Relaxed structures: P42/mnm RuO2(100) on F-43m ScNiSb(110)

2 cells of RuO2(100) on 1 of ScNiSb(110), with [010] along [1-10]; the film is strained by −2.5% and −4.0% in the plane and +4.4% along its normal. The learned potential PET-MAD placed the film on the substrate, for up to three pairs of terminations. DFT then relaxed up to 6 Å on each side of the interface, with the rest of the substrate held and the rest of the film rigid, and the same atoms of each slab alone.

The interface (11 Ni, 24 O, 12 Ru, 11 Sb and 11 Sc atoms), relaxed in r2SCAN+rVV10:
69
Lattice="4.2891 0 0 0 6.0657 0 0 0 50.4" pbc="T T F"
Sb 0 3.015 6.991
Sc 0.001 6.031 7.194
Ni 2.144 4.454 7.293
Sc 2.147 3.027 9.243
Sb 2.144 0.01 9.273
Ni 0 1.508 9.288
Sc 0.002 0.001 11.408
Sb 4.288 3.034 11.406
Ni 2.144 4.547 11.408
Sb 2.145 0 13.534
Ni 0 1.516 13.534
Sc 2.145 3.033 13.534
Sc 0 0 15.679
Sb 0 3.033 15.679
Ni 2.145 4.549 15.679
Sb 2.145 0 17.823
Ni 0 1.516 17.823
Sc 2.145 3.033 17.823
Sc 0 0 19.968
Sb 0 3.033 19.968
Ni 2.145 4.549 19.968
Sb 2.145 0 22.113
Ni 0 1.516 22.113
Sc 2.145 3.033 22.113
Sb 4.283 3.03 24.227
Ni 2.138 4.561 24.25
Sc 4.284 0 24.288
Sc 2.126 3.003 26.305
Ni 4.288 1.514 26.395
Sb 2.15 6.062 26.454
Sb 4.264 3.221 28.353
Ni 2.113 4.476 28.455
Sc 0.43 0.52 29.419
O 2.432 0.617 29.789
O 1.902 3.719 30.139
Ru 3.235 2.346 30.761
Ru 3.185 4.976 30.831
O 0.013 0.648 31.428
O 4.199 3.677 31.824
O 2.07 2.171 32.365
O 2.072 5.244 32.42
Ru 1.157 0.682 33.184
Ru 1.158 3.694 33.232
O 0.237 2.165 34.075
O 0.24 5.24 34.061
O 2.378 0.676 34.663
O 2.386 3.705 34.673
Ru 3.267 2.187 35.541
Ru 3.268 5.229 35.534
O 4.139 0.674 36.438
O 4.139 3.707 36.438
O 1.992 2.194 36.961
O 1.992 5.227 36.961
Ru 1.145 0.668 37.868
Ru 1.145 3.701 37.868
O 0.269 2.184 38.738
O 0.269 5.217 38.738
O 2.415 0.67 39.33
O 2.415 3.703 39.33
Ru 3.304 2.187 40.209
Ru 3.304 5.22 40.209
O 4.207 0.67 41.068
O 4.207 3.703 41.068
O 2.074 2.185 41.703
O 2.074 5.218 41.703
Ru 1.087 0.667 42.544
Ru 1.087 3.699 42.544
O 0.475 2.183 43.478
O 0.475 5.216 43.478

The strained slab of P42/mnm RuO2(100) alone (24 O and 12 Ru atoms), relaxed in r2SCAN+rVV10:
36
Lattice="4.2891 0 0 0 6.0657 0 0 0 26.88" pbc="T T F"
O 2.605 0.674 6.629
O 2.605 3.707 6.629
Ru 3.164 2.19 7.598
Ru 3.164 5.223 7.598
O 4.161 0.674 8.43
O 4.161 3.706 8.43
O 2 2.19 9.074
O 2 5.223 9.074
Ru 1.098 0.674 9.935
Ru 1.098 3.707 9.935
O 0.19 2.19 10.799
O 0.19 5.223 10.799
O 2.333 0.674 11.404
O 2.333 3.707 11.404
Ru 3.213 2.191 12.278
Ru 3.213 5.224 12.278
O 4.087 0.673 13.174
O 4.087 3.706 13.174
O 1.94 2.194 13.697
O 1.94 5.227 13.697
Ru 1.093 0.667 14.604
Ru 1.093 3.7 14.604
O 0.217 2.184 15.475
O 0.217 5.216 15.475
O 2.363 0.67 16.066
O 2.363 3.703 16.066
Ru 3.253 2.186 16.945
Ru 3.253 5.219 16.945
O 4.156 0.67 17.804
O 4.156 3.703 17.804
O 2.023 2.185 18.439
O 2.023 5.218 18.439
Ru 1.035 0.666 19.28
Ru 1.035 3.699 19.28
O 0.424 2.182 20.214
O 0.424 5.215 20.214
